Relaxed structures from a DFT study of Si on Hf's site in HfZrO4 (P21)

They can include metastable forms and reference structures, such as a clean host or a free molecule. Learned potentials proposed many of the starting structures, and made any amorphous part.

A periodic cell (Hf15O64SiZr16), relaxed in r2SCAN:
96
Lattice="-0.0046 0 10.5321 10.0993 0 5.2652 -0.0023 10.1551 5.266" pbc="T T T"
O 0.15 1.17 0.791
O 2.136 0.551 1.866
Zr 1.196 2.459 2.365
O 2.874 3.206 3.296
O 0.063 1.28 3.663
O 5.212 1.264 3.852
O 0.193 6.444 3.901
O 0.19 3.842 4.054
O 7.848 0.746 4.549
O 2.801 0.768 4.511
O 2.833 5.822 4.566
Hf 3.855 2.536 5.084
Hf 6.214 0.02 5.446
Hf 1.151 5.098 5.436
O 2.203 3.326 5.937
O 2.201 8.473 5.949
O 7.237 3.263 5.967
O 4.835 1.266 6.455
O 4.882 6.339 6.469
O 4.86 3.807 6.682
O 2.152 0.721 7.169
O 7.251 0.782 7.16
O 2.179 5.838 7.173
O 7.229 5.799 7.187
Zr 1.165 2.561 7.687
Zr 6.211 2.553 7.73
Zr 1.193 7.629 7.784
Zr 6.279 7.603 7.768
Zr 3.862 5.072 8.07
Zr 8.931 5.099 8.094
Zr 3.882 10.139 8.058
O 2.873 3.234 8.607
O 7.884 3.319 8.618
O 2.902 8.322 8.635
O 8.015 8.322 8.661
O 5.105 1.239 9.124
O 5.231 6.331 9.127
O 0.178 6.373 9.152
O 0.194 3.859 9.336
O 5.214 3.791 9.352
O 0.167 8.888 9.39
O 5.268 8.873 9.361
O 7.815 0.769 9.792
O 2.828 5.831 9.828
O 7.914 5.863 9.842
O 2.574 0.652 9.899
Hf 8.91 2.546 10.304
Hf 3.83 2.518 10.364
Hf 3.892 7.599 10.377
Hf 9.003 7.736 10.415
Hf 6.198 0 10.715
Hf 1.163 5.075 10.709
Hf 6.256 5.065 10.691
Hf 1.195 10.126 10.687
O 2.226 3.335 11.232
O 7.254 3.28 11.235
O 2.234 8.369 11.256
O 7.316 8.43 11.313
O 9.937 1.254 11.532
O 4.808 1.25 11.722
O 4.866 6.338 11.726
O 9.907 6.395 11.756
O 4.867 3.795 11.937
O 9.894 3.831 11.924
O 4.87 8.885 11.972
O 10.014 8.934 12.004
O 7.194 0.751 12.44
O 2.154 5.812 12.464
O 7.201 5.798 12.457
Zr 6.229 2.561 13.009
Zr 1.219 7.63 13.04
Zr 6.209 7.602 13.02
Zr 8.891 0.017 13.291
Zr 3.848 5.059 13.322
Zr 8.91 5.101 13.344
Zr 8.845 10.082 13.323
Zr 3.785 10.129 13.355
O 7.87 3.344 13.909
O 2.925 8.283 13.884
O 7.918 8.317 13.931
O 9.984 1.485 14.048
O 5.21 6.33 14.393
O 5.197 3.807 14.611
O 5.236 8.863 14.645
O 0.317 9.153 14.825
O 7.886 5.856 15.114
Hf 8.957 2.486 15.573
Hf 3.872 7.594 15.659
Hf 8.926 7.605 15.682
Hf 6.238 5.042 15.969
Si 1.337 10.019 16.139
O 7.295 8.413 16.566
O 9.902 6.323 17.028
O 9.885 3.723 17.206
O 4.89 8.857 17.243
O 9.962 8.869 17.275

A periodic cell (Hf15O64SiZr16, charge +2), relaxed in r2SCAN:
96
Lattice="-0.0046 0 10.5321 10.0993 0 5.2652 -0.0023 10.1551 5.266" pbc="T T T"
O 0.29 1.224 0.967
Zr 1.117 2.682 2.513
O 2.868 3.273 3.329
O 0.121 1.295 3.729
O 5.236 1.259 3.883
O 0.191 6.467 3.918
O 0.201 3.87 4.058
O 2.727 0.796 4.313
O 7.945 0.746 4.591
O 2.851 5.871 4.558
Hf 3.871 2.538 5.081
Hf 1.173 0.001 5.439
Hf 6.249 0.029 5.455
Hf 1.193 5.125 5.468
O 2.215 3.319 5.944
O 7.25 3.269 5.978
O 2.206 8.144 6.042
O 2.045 9.57 6.414
O 4.861 1.273 6.45
O 4.898 6.337 6.472
O 4.87 3.806 6.686
O 2.219 0.79 7.08
O 7.279 0.778 7.166
O 2.149 5.796 7.21
O 7.237 5.821 7.184
Zr 1.209 2.591 7.692
Zr 6.229 2.568 7.756
Zr 1.116 7.643 7.81
Zr 6.294 7.609 7.759
Zr 3.846 0.011 8.038
Zr 3.868 5.114 8.063
Zr 8.914 5.164 8.12
Zr 3.954 10.057 8.102
O 2.869 3.317 8.623
O 7.911 3.328 8.636
O 2.891 8.327 8.651
O 8.022 8.352 8.656
O 0.177 1.288 9.033
O 5.122 1.278 9.144
O 5.237 6.369 9.141
O 0.166 6.352 9.159
O 0.186 3.812 9.349
O 5.236 3.827 9.346
O 5.254 8.914 9.311
O 0.152 8.891 9.423
O 7.829 0.792 9.836
O 2.582 0.866 9.766
O 2.838 5.838 9.855
O 7.902 5.872 9.854
Si 1.086 0.314 10.291
Hf 8.894 2.558 10.347
Hf 3.84 2.595 10.359
Hf 3.874 7.605 10.381
Hf 8.977 7.697 10.46
Hf 6.188 0.023 10.713
Hf 1.168 5.088 10.701
Hf 6.237 5.091 10.704
O 7.217 8.375 11.248
O 2.2 3.312 11.295
O 7.243 3.282 11.26
O 2.239 8.41 11.268
O 9.897 1.264 11.661
O 4.851 6.35 11.746
O 4.7 1.241 11.759
O 9.9 6.326 11.762
O 4.86 3.807 11.935
O 9.915 3.806 11.93
O 4.864 8.91 11.938
O 9.733 8.76 12.094
O 7.143 0.731 12.476
O 2.151 5.813 12.469
O 7.202 5.787 12.471
Zr 6.21 2.567 13.013
Zr 1.239 7.63 13.042
Zr 6.233 7.626 12.991
Zr 8.868 0.02 13.297
Zr 3.862 5.088 13.321
Zr 8.912 5.082 13.336
Zr 8.865 10.076 13.368
O 7.928 3.24 13.909
O 2.909 8.38 13.931
O 7.874 8.327 13.977
O 5.243 6.346 14.403
O 5.213 3.808 14.606
O 5.269 8.907 14.592
O 0.325 9.119 14.842
O 7.9 5.812 15.121
Hf 8.925 2.542 15.62
Hf 3.997 7.584 15.594
Hf 8.902 7.591 15.691
Hf 6.236 5.046 15.98
O 7.29 8.433 16.574
O 9.919 6.351 17.034
O 9.852 3.793 17.223
O 4.877 8.84 17.189
O 9.98 8.896 17.31

A periodic cell (Hf15O64SiZr16, charge +4), relaxed in r2SCAN:
96
Lattice="-0.0046 0 10.5321 10.0993 0 5.2652 -0.0023 10.1551 5.266" pbc="T T T"
O 2.144 0.656 1.86
Zr 1.156 2.597 2.465
O 2.884 3.227 3.301
O 0.137 1.311 3.837
O 5.25 1.263 3.852
O 0.222 6.428 3.862
O 0.222 3.87 4.027
O 2.785 0.801 4.465
O 7.927 0.762 4.547
Hf 3.863 2.573 5.074
Hf 6.246 0.018 5.38
Hf 1.159 5.158 5.361
Hf 1.175 0.056 5.475
O 7.236 3.251 5.985
O 2.239 3.4 6.02
O 2.234 7.281 6.19
O 4.835 1.237 6.397
O 9.832 1.265 6.407
O 4.893 6.287 6.451
O 4.896 3.762 6.682
O 7.243 5.825 7.148
O 2.255 6.068 7.072
O 7.139 0.67 7.195
O 2.172 0.778 7.26
Zr 6.229 2.489 7.741
Zr 1.189 2.606 7.723
Zr 6.252 7.625 7.685
Zr 1.048 7.756 7.896
Zr 8.922 5.12 8.033
Zr 8.848 0.05 8.108
Zr 3.993 5.045 8.073
Zr 3.945 10.14 8.09
O 7.939 3.276 8.579
O 7.966 8.32 8.567
O 2.831 8.382 8.624
O 2.871 3.283 8.668
O 4.886 1.231 9.132
O 5.274 6.336 9.102
O 0.219 1.257 9.238
O 0.2 6.386 9.152
O 0.199 3.849 9.29
O 5.276 3.806 9.319
O 5.244 8.876 9.276
O 0.148 8.96 9.419
O 2.844 5.832 9.733
O 7.773 0.829 9.777
O 7.949 5.821 9.816
Hf 8.922 2.597 10.336
Hf 3.881 7.59 10.323
Hf 3.91 2.661 10.419
Hf 8.915 7.604 10.355
Si 0.45 0.118 10.609
Hf 6.139 0.006 10.668
Hf 1.188 5.093 10.687
Hf 6.276 5.093 10.691
O 2.124 0.394 10.921
O 7.255 3.285 11.228
O 7.299 8.391 11.213
O 2.207 3.318 11.26
O 2.318 8.492 11.324
O 4.771 1.268 11.717
O 9.885 1.316 11.742
O 4.88 6.346 11.692
O 9.884 6.427 11.793
O 4.888 3.804 11.888
O 9.944 3.882 11.886
O 4.918 8.848 11.858
O 10.077 9.066 11.855
O 7.138 0.679 12.43
O 7.217 5.783 12.431
O 2.207 5.889 12.383
Zr 6.304 7.614 12.949
Zr 6.242 2.547 12.988
Zr 1.224 7.65 12.991
Zr 3.892 10.034 13.136
Zr 8.861 0.029 13.283
Zr 3.874 5.062 13.275
Zr 8.931 5.117 13.303
O 7.947 3.253 13.849
O 8.048 8.292 13.818
O 2.815 8.425 14.085
O 5.272 6.34 14.364
O 5.312 8.875 14.479
O 5.245 3.797 14.57
O 0.133 9.044 14.743
O 2.921 5.696 15.002
O 7.919 5.805 15.092
Hf 4.024 7.503 15.521
Hf 8.9 2.632 15.59
Hf 8.895 7.603 15.675
Hf 6.255 5.025 15.951
O 7.22 8.398 16.454
O 9.935 6.372 17.001
O 4.777 8.848 17.109
O 9.913 3.828 17.168
O 9.958 8.907 17.257

A periodic cell (Hf15O64SiZr16, charge -2), relaxed in r2SCAN:
96
Lattice="-0.0046 0 10.5321 10.0993 0 5.2652 -0.0023 10.1551 5.266" pbc="T T T"
O 2.169 0.691 1.902
Zr 1.115 2.53 2.421
Zr 3.884 0.004 2.811
O 2.865 3.243 3.337
O 0.227 1.262 3.889
O 5.233 1.277 3.865
O 0.193 6.314 3.872
O 0.175 3.797 4.054
O 2.861 0.74 4.57
O 7.857 0.742 4.584
O 2.84 5.827 4.568
Hf 3.857 2.544 5.086
Hf 1.163 0.013 5.416
Hf 1.158 5.071 5.423
O 2.193 3.287 5.959
O 7.242 3.27 5.958
O 2.268 8.462 5.994
O 4.843 6.336 6.441
O 4.819 1.274 6.461
O 9.632 1.449 6.7
O 4.863 3.803 6.674
O 7.106 0.639 7.225
O 2.134 0.691 7.23
O 2.151 5.8 7.173
O 7.193 5.783 7.185
Zr 1.141 2.547 7.736
Zr 6.236 2.531 7.723
Zr 6.216 7.619 7.733
Zr 1.14 7.661 7.696
Zr 8.933 0.021 8.017
Zr 3.865 0.003 8.068
Zr 3.845 5.071 8.054
Zr 8.909 5.098 8.069
O 2.893 3.206 8.61
O 7.919 3.272 8.608
O 2.861 8.339 8.622
O 7.837 8.352 8.64
O 5.251 1.288 9.133
O 5.206 6.345 9.109
O 0.172 6.381 9.129
O 5.237 3.821 9.335
O 0.196 3.859 9.334
O 0.189 8.908 9.304
O 5.2 8.887 9.345
O 7.898 0.75 9.819
O 2.838 5.806 9.819
O 7.888 5.838 9.824
O 3.021 0.639 9.94
Hf 8.961 7.678 10.349
Hf 3.886 2.55 10.378
Hf 8.919 2.531 10.351
Hf 3.843 7.613 10.358
Hf 6.226 0.016 10.703
Hf 1.147 5.111 10.71
Hf 6.228 5.088 10.692
Hf 6.208 10.144 10.71
O 2.2 3.283 11.222
O 7.244 3.286 11.223
O 7.219 8.339 11.222
O 2.179 8.356 11.232
O 9.923 1.281 11.67
O 4.842 6.341 11.71
O 9.907 6.336 11.709
O 4.864 1.285 11.753
O 4.867 3.811 11.941
O 9.892 3.814 11.93
O 4.832 8.875 11.939
O 9.82 8.813 11.976
O 7.21 0.739 12.439
O 7.197 5.787 12.45
O 2.146 5.793 12.452
Zr 6.24 2.554 13.008
Zr 6.229 7.63 12.985
Zr 1.134 7.671 13.006
Zr 3.832 5.078 13.322
Zr 8.908 5.101 13.338
O 7.887 3.327 13.893
O 2.896 8.308 13.873
O 7.901 8.304 13.894
O 10.059 1.425 14.211
O 5.221 6.34 14.376
O 0.101 8.81 14.423
O 5.21 3.814 14.605
O 5.252 8.887 14.598
O 7.891 5.832 15.108
Hf 8.943 2.49 15.624
Hf 3.886 7.617 15.604
Hf 8.912 7.654 15.609
Hf 6.227 5.06 15.959
Si 1.644 10.14 16.084
O 7.237 8.37 16.505
O 9.879 6.398 17.007
O 9.881 8.921 17.117
O 9.94 3.893 17.189
O 4.872 8.892 17.205
Zr 8.93 10.149 18.594

A periodic cell (Hf15O64SiZr16, charge -1, atomic moments summing to 0.6 μB), relaxed in r2SCAN:
96
Lattice="-0.0046 0 10.5321 10.0993 0 5.2652 -0.0023 10.1551 5.266" pbc="T T T"
O 2.118 0.627 1.851
Zr 1.102 2.544 2.426
O 2.863 3.222 3.322
O 0.205 1.272 3.883
O 5.228 1.271 3.861
O 0.192 6.35 3.879
O 0.175 3.814 4.053
O 2.841 0.737 4.536
O 7.862 0.749 4.576
O 2.845 5.818 4.567
Hf 3.849 2.543 5.084
Hf 1.153 0.02 5.423
Hf 6.216 0 5.444
Hf 1.159 5.081 5.432
O 2.252 8.45 5.944
O 2.189 3.295 5.959
O 7.232 3.261 5.968
O 4.857 6.333 6.443
O 4.814 1.267 6.452
O 9.694 1.413 6.642
O 4.857 3.799 6.678
O 2.137 0.702 7.206
O 7.118 0.659 7.225
O 2.155 5.818 7.173
O 7.199 5.788 7.185
Zr 6.223 2.528 7.733
Zr 1.138 2.557 7.742
Zr 1.134 7.644 7.74
Zr 6.237 7.619 7.735
Zr 8.934 0.029 8.012
Zr 3.848 5.072 8.053
Zr 8.906 5.114 8.079
Zr 3.891 10.15 8.088
O 2.881 3.215 8.617
O 7.913 3.278 8.609
O 2.87 8.328 8.601
O 7.903 8.341 8.623
O 0.012 1.411 8.997
O 5.172 1.272 9.134
O 5.21 6.345 9.106
O 0.17 6.384 9.137
O 5.226 3.812 9.341
O 0.186 3.866 9.334
O 0.184 8.911 9.319
O 5.214 8.889 9.333
O 7.876 0.765 9.809
O 2.834 5.809 9.822
O 7.893 5.848 9.831
O 2.861 0.618 9.911
Hf 8.911 2.543 10.351
Hf 3.866 2.554 10.378
Hf 3.848 7.606 10.358
Hf 8.985 7.698 10.354
Hf 6.222 0.015 10.704
Hf 1.145 5.111 10.715
Hf 6.229 5.089 10.687
O 2.178 3.274 11.226
O 7.235 3.284 11.226
O 2.187 8.367 11.228
O 7.247 8.361 11.225
O 4.826 1.268 11.743
O 9.906 1.29 11.686
O 4.844 6.341 11.709
O 9.905 6.36 11.725
O 4.85 3.802 11.93
O 9.89 3.827 11.931
O 4.845 8.876 11.93
O 9.903 8.864 11.958
O 7.2 0.732 12.444
O 7.191 5.784 12.449
O 2.142 5.792 12.456
Zr 6.233 2.552 13.004
Zr 6.242 7.629 12.98
Zr 1.145 7.677 13.013
Zr 8.942 0.018 13.346
Zr 3.831 5.073 13.317
Zr 8.899 5.102 13.34
Zr 3.844 10.138 13.31
O 7.884 3.317 13.891
O 2.92 8.285 13.856
O 7.927 8.306 13.876
O 5.224 6.34 14.373
O 0.188 8.883 14.501
O 5.204 3.811 14.603
O 5.259 8.885 14.592
O 7.889 5.834 15.11
Hf 8.942 2.507 15.628
Hf 3.923 7.592 15.591
Hf 8.909 7.652 15.622
Hf 6.231 5.047 15.963
Si 1.686 10.032 16.145
O 7.234 8.373 16.5
O 9.884 6.4 17.012
O 9.921 3.888 17.195
O 4.865 8.881 17.201
O 9.888 8.923 17.151

A periodic cell (Hf15O64SiZr16, charge +1, atomic moments summing to 0.9 μB), relaxed in r2SCAN:
96
Lattice="-0.0046 0 10.5321 10.0993 0 5.2652 -0.0023 10.1551 5.266" pbc="T T T"
O 0.004 1.135 0.932
O 2.143 0.548 1.803
Zr 1.175 2.507 2.394
O 2.871 3.215 3.299
O 0.118 1.27 3.714
O 5.22 1.267 3.841
O 0.196 6.432 3.885
O 0.198 3.836 4.039
O 2.801 0.757 4.497
O 7.847 0.762 4.532
O 2.833 5.824 4.556
Hf 3.853 2.538 5.076
Hf 6.238 0.017 5.427
Hf 1.157 5.093 5.432
O 2.202 3.309 5.94
O 7.238 3.262 5.968
O 2.178 8.417 5.951
O 4.84 1.247 6.429
O 4.877 6.332 6.461
O 4.861 3.79 6.682
O 7.228 0.762 7.168
O 2.176 5.802 7.176
O 7.23 5.8 7.174
O 2.17 0.723 7.252
Zr 6.221 2.542 7.727
Zr 1.159 2.579 7.702
Zr 6.282 7.6 7.747
Zr 1.22 7.583 7.808
Zr 3.873 5.064 8.059
Zr 8.928 5.105 8.075
Zr 3.919 10.131 8.068
O 2.868 3.232 8.64
O 7.897 3.311 8.61
O 2.914 8.326 8.621
O 8.01 8.32 8.639
O 5.031 1.243 9.121
O 5.237 6.331 9.117
O 0.175 6.363 9.156
O 5.232 3.8 9.346
O 0.191 3.857 9.335
O 5.269 8.878 9.345
O 0.185 8.891 9.401
O 7.814 0.793 9.775
O 2.827 5.842 9.815
O 7.916 5.861 9.83
O 2.386 0.658 10.075
Hf 8.913 2.553 10.317
Hf 3.865 2.592 10.391
Hf 3.894 7.59 10.365
Hf 8.97 7.685 10.397
Hf 6.204 0.005 10.704
Hf 1.164 5.082 10.702
Hf 6.259 5.077 10.688
Hf 1.186 10.137 10.701
O 2.217 3.338 11.249
O 7.254 3.286 11.231
O 2.266 8.398 11.267
O 7.327 8.426 11.294
O 9.931 1.259 11.572
O 4.793 1.251 11.708
O 4.872 6.339 11.72
O 9.911 6.388 11.755
O 4.867 3.801 11.927
O 9.891 3.832 11.915
O 4.91 8.866 11.952
O 10.066 8.931 12.017
O 7.193 0.753 12.43
O 2.164 5.826 12.448
O 7.213 5.799 12.444
Zr 6.239 2.564 13.007
Zr 1.229 7.623 13.029
Zr 6.251 7.589 13.028
Zr 8.896 0.029 13.298
Zr 3.852 5.071 13.323
Zr 8.914 5.098 13.342
Zr 3.868 10.079 13.257
Zr 8.874 10.13 13.316
O 7.874 3.342 13.907
O 2.918 8.315 13.894
O 7.953 8.336 13.901
O 10.028 1.464 14.106
O 5.21 6.336 14.386
O 5.199 3.81 14.604
O 5.244 8.871 14.624
O 0.259 9.136 14.853
O 7.872 5.875 15.095
Hf 8.95 2.492 15.582
Hf 3.868 7.595 15.653
Hf 8.929 7.615 15.671
Hf 6.238 5.044 15.961
Si 1.144 9.889 16.232
O 7.294 8.424 16.543
O 9.907 6.333 17.016
O 9.89 3.746 17.2
O 4.889 8.86 17.224
O 9.978 8.879 17.284

A periodic cell (Hf15O64SiZr16, charge +3, atomic moments summing to 0.9 μB), relaxed in r2SCAN:
96
Lattice="-0.0046 0 10.5321 10.0993 0 5.2652 -0.0023 10.1551 5.266" pbc="T T T"
O 2.157 0.658 1.854
Zr 1.163 2.617 2.474
O 2.905 3.213 3.292
O 0.15 1.318 3.838
O 5.263 1.269 3.853
O 0.219 6.44 3.873
O 0.231 3.886 4.036
O 2.804 0.769 4.46
O 2.949 5.665 4.518
O 7.939 0.756 4.554
Hf 3.868 2.568 5.069
Hf 6.257 0.019 5.392
Hf 1.197 5.195 5.427
Hf 1.175 0.043 5.453
O 2.1 7.535 5.948
O 2.211 3.312 5.981
O 7.229 3.261 5.982
O 4.844 1.246 6.399
O 9.846 1.272 6.409
O 4.871 6.306 6.462
O 4.877 3.776 6.68
O 7.154 0.687 7.201
O 2.127 5.768 7.247
O 7.234 5.815 7.156
O 2.165 0.749 7.258
Zr 6.227 2.513 7.742
Zr 1.195 2.606 7.711
Zr 6.256 7.618 7.69
Zr 1.131 7.669 7.807
Zr 8.874 0.037 8.106
Zr 3.926 5.059 8.066
Zr 8.933 5.132 8.05
Zr 3.961 10.139 8.089
O 7.942 3.286 8.586
O 2.882 8.338 8.584
O 7.975 8.327 8.565
O 2.875 3.234 8.673
O 4.909 1.24 9.134
O 5.261 6.344 9.103
O 0.219 1.264 9.235
O 0.2 6.386 9.155
O 0.197 3.85 9.301
O 5.271 3.808 9.328
O 5.265 8.885 9.28
O 0.177 8.949 9.373
O 7.797 0.822 9.783
O 2.873 5.814 9.817
O 7.935 5.838 9.816
Hf 8.939 2.612 10.34
Hf 3.889 7.591 10.323
Hf 3.914 2.666 10.421
Hf 8.922 7.622 10.354
Si 0.458 0.121 10.604
Hf 6.161 0.001 10.662
Hf 1.185 5.103 10.691
Hf 6.267 5.099 10.688
O 2.131 0.418 10.912
O 7.256 3.288 11.224
O 7.296 8.39 11.221
O 2.203 3.32 11.262
O 2.291 8.46 11.28
O 4.783 1.27 11.714
O 9.886 1.311 11.739
O 4.88 6.355 11.706
O 9.837 6.426 11.794
O 10.069 9.064 11.834
O 4.885 3.813 11.896
O 9.931 3.875 11.891
O 4.916 8.855 11.862
O 7.144 0.685 12.435
O 7.202 5.773 12.446
O 2.183 5.869 12.43
Zr 6.247 2.558 12.986
Zr 6.288 7.609 12.971
Zr 1.216 7.654 12.989
Zr 3.903 10.053 13.141
Zr 8.868 0.037 13.276
Zr 3.876 5.073 13.289
Zr 8.934 5.121 13.311
O 8.023 8.311 13.828
O 7.954 3.243 13.852
O 2.846 8.41 14.003
O 5.256 6.348 14.374
O 5.295 8.886 14.496
O 5.256 3.804 14.57
O 0.148 9.056 14.72
O 7.913 5.813 15.093
Hf 8.9 2.636 15.599
Hf 3.965 7.526 15.56
Hf 8.921 7.617 15.647
Hf 6.237 5.05 15.957
O 7.234 8.395 16.458
O 9.927 6.378 17.003
O 4.794 8.856 17.118
O 9.907 3.833 17.175
O 9.951 8.912 17.232

A periodic cell (Hf15O64SiZr16, charge +3, atomic moments summing to 0.9 μB), relaxed in r2SCAN:
96
Lattice="-0.0046 0 10.5321 10.0993 0 5.2652 -0.0023 10.1551 5.266" pbc="T T T"
O 0.257 1.206 0.951
Zr 1.118 2.674 2.521
O 2.871 3.277 3.333
O 0.123 1.283 3.723
O 5.252 1.265 3.897
O 0.199 6.47 3.925
O 0.205 3.868 4.054
O 2.736 0.798 4.321
O 7.953 0.753 4.58
O 2.855 5.876 4.56
Hf 3.875 2.542 5.086
Hf 1.181 0 5.447
Hf 6.269 0.034 5.461
Hf 1.187 5.133 5.458
O 2.216 3.33 5.949
O 7.242 3.269 5.986
O 2.192 8.196 6.002
O 2.064 9.585 6.262
O 4.865 1.264 6.452
O 4.896 6.328 6.472
O 4.868 3.795 6.694
O 2.217 0.791 7.119
O 7.285 0.783 7.17
O 2.153 5.808 7.204
O 7.236 5.823 7.189
Zr 1.198 2.61 7.669
Zr 6.228 2.558 7.766
Zr 6.289 7.604 7.755
Zr 1.11 7.583 7.867
Zr 3.874 5.1 8.06
Zr 8.914 5.164 8.123
Zr 3.994 10.075 8.128
O 2.86 3.283 8.647
O 7.904 3.336 8.641
O 2.872 8.361 8.624
O 8.015 8.348 8.657
O 0.169 1.298 9.014
O 5.227 6.364 9.132
O 5.088 1.27 9.154
O 0.153 6.332 9.182
O 0.182 3.808 9.345
O 5.232 3.827 9.348
O 5.262 8.911 9.317
O 0.16 8.877 9.451
O 2.527 0.819 9.836
O 7.823 0.789 9.828
O 2.818 5.854 9.836
O 7.907 5.885 9.858
Si 0.972 0.346 10.236
Hf 8.889 2.557 10.341
Hf 3.859 2.617 10.387
Hf 3.874 7.599 10.372
Hf 8.992 7.699 10.46
Hf 6.178 0.024 10.711
Hf 1.163 5.074 10.711
Hf 6.244 5.095 10.699
O 2.199 3.309 11.303
O 7.238 3.279 11.259
O 2.259 8.421 11.28
O 7.267 8.4 11.272
O 9.898 1.267 11.656
O 4.856 6.356 11.737
O 4.678 1.244 11.771
O 9.9 6.335 11.779
O 4.859 3.813 11.931
O 9.904 3.816 11.917
O 4.888 8.901 11.934
O 9.842 8.781 12.112
O 7.125 0.733 12.472
O 2.157 5.817 12.464
O 7.196 5.78 12.47
Zr 6.208 2.574 13.014
Zr 1.242 7.626 13.041
Zr 6.252 7.62 12.988
Zr 8.847 0.009 13.28
Zr 3.861 5.088 13.323
Zr 8.899 5.075 13.34
Zr 3.866 10.14 13.273
Zr 8.876 10.072 13.371
O 7.922 3.244 13.907
O 2.91 8.386 13.947
O 7.908 8.314 13.964
O 5.248 6.346 14.399
O 5.213 3.81 14.607
O 5.29 8.898 14.579
O 0.289 9.129 14.826
O 7.893 5.811 15.123
Hf 8.908 2.556 15.624
Hf 4.028 7.568 15.58
Hf 8.896 7.587 15.708
Hf 6.239 5.04 15.987
O 7.286 8.44 16.574
O 9.921 6.345 17.044
O 9.854 3.784 17.227
O 4.862 8.841 17.181
O 9.985 8.892 17.315

A periodic cell (Hf15O64SiZr16, charge +2), relaxed in r2SCAN:
96
Lattice="-0.0046 0 10.5321 10.0993 0 5.2652 -0.0023 10.1551 5.266" pbc="T T T"
O 2.175 0.68 1.834
Zr 1.159 2.628 2.465
O 2.904 3.216 3.295
O 0.159 1.322 3.829
O 5.266 1.268 3.851
O 0.213 6.443 3.874
O 0.225 3.887 4.038
O 2.815 0.75 4.455
O 2.926 5.68 4.541
O 7.941 0.755 4.557
Hf 3.872 2.555 5.063
Hf 1.178 0.03 5.44
Hf 6.268 0.015 5.402
Hf 1.206 5.169 5.465
O 2.186 3.247 5.95
O 7.217 3.268 5.978
O 2.159 7.755 5.963
O 4.85 1.245 6.402
O 9.859 1.285 6.403
O 4.854 6.312 6.469
O 4.855 3.775 6.674
O 7.164 0.7 7.204
O 7.228 5.807 7.158
O 2.162 0.73 7.258
O 2.058 5.567 7.32
Zr 6.215 2.526 7.743
Zr 1.196 2.608 7.709
Zr 1.222 7.633 7.703
Zr 6.253 7.607 7.696
Zr 8.892 0.03 8.098
Zr 3.863 5.052 8.061
Zr 8.933 5.139 8.058
Zr 3.968 10.129 8.085
O 7.935 3.29 8.588
O 2.919 8.321 8.595
O 7.98 8.329 8.568
O 2.886 3.168 8.682
O 4.931 1.24 9.141
O 5.251 6.344 9.109
O 0.205 1.266 9.223
O 0.205 6.392 9.151
O 0.193 3.846 9.307
O 5.26 3.806 9.335
O 0.191 8.95 9.344
O 5.283 8.89 9.29
O 7.816 0.811 9.79
O 7.925 5.846 9.816
O 2.883 5.809 9.851
Hf 8.934 2.606 10.339
Hf 3.897 7.592 10.328
Hf 3.911 2.657 10.43
Hf 8.932 7.632 10.353
Si 0.465 0.119 10.601
Hf 1.174 5.116 10.685
Hf 6.257 5.103 10.684
O 2.133 0.495 10.884
O 7.243 3.282 11.217
O 7.292 8.384 11.224
O 2.202 3.338 11.265
O 2.275 8.44 11.256
O 4.795 1.268 11.716
O 9.891 1.303 11.731
O 4.881 6.356 11.719
O 9.854 6.423 11.776
O 10.03 9.079 11.812
O 4.879 3.82 11.907
O 9.9 3.855 11.886
O 4.918 8.858 11.868
O 7.156 0.698 12.439
O 7.212 5.773 12.444
O 2.17 5.86 12.445
Zr 6.247 2.563 12.983
Zr 6.276 7.601 12.995
Zr 1.217 7.657 12.997
Zr 3.908 10.057 13.153
Zr 8.876 0.036 13.268
Zr 3.872 5.086 13.305
Zr 8.949 5.133 13.316
O 8.013 8.319 13.829
O 7.949 3.252 13.854
O 2.879 8.393 13.929
O 5.242 6.344 14.38
O 5.29 8.891 14.512
O 5.25 3.804 14.574
O 0.162 9.062 14.702
O 7.904 5.821 15.088
Hf 8.892 2.639 15.601
Hf 3.88 7.553 15.61
Hf 8.944 7.625 15.625
Hf 6.173 10.147 15.931
Hf 6.219 5.07 15.957
O 7.253 8.392 16.463
O 9.92 6.383 17.005
O 4.833 8.865 17.143
O 9.897 3.841 17.176
O 9.953 8.912 17.22
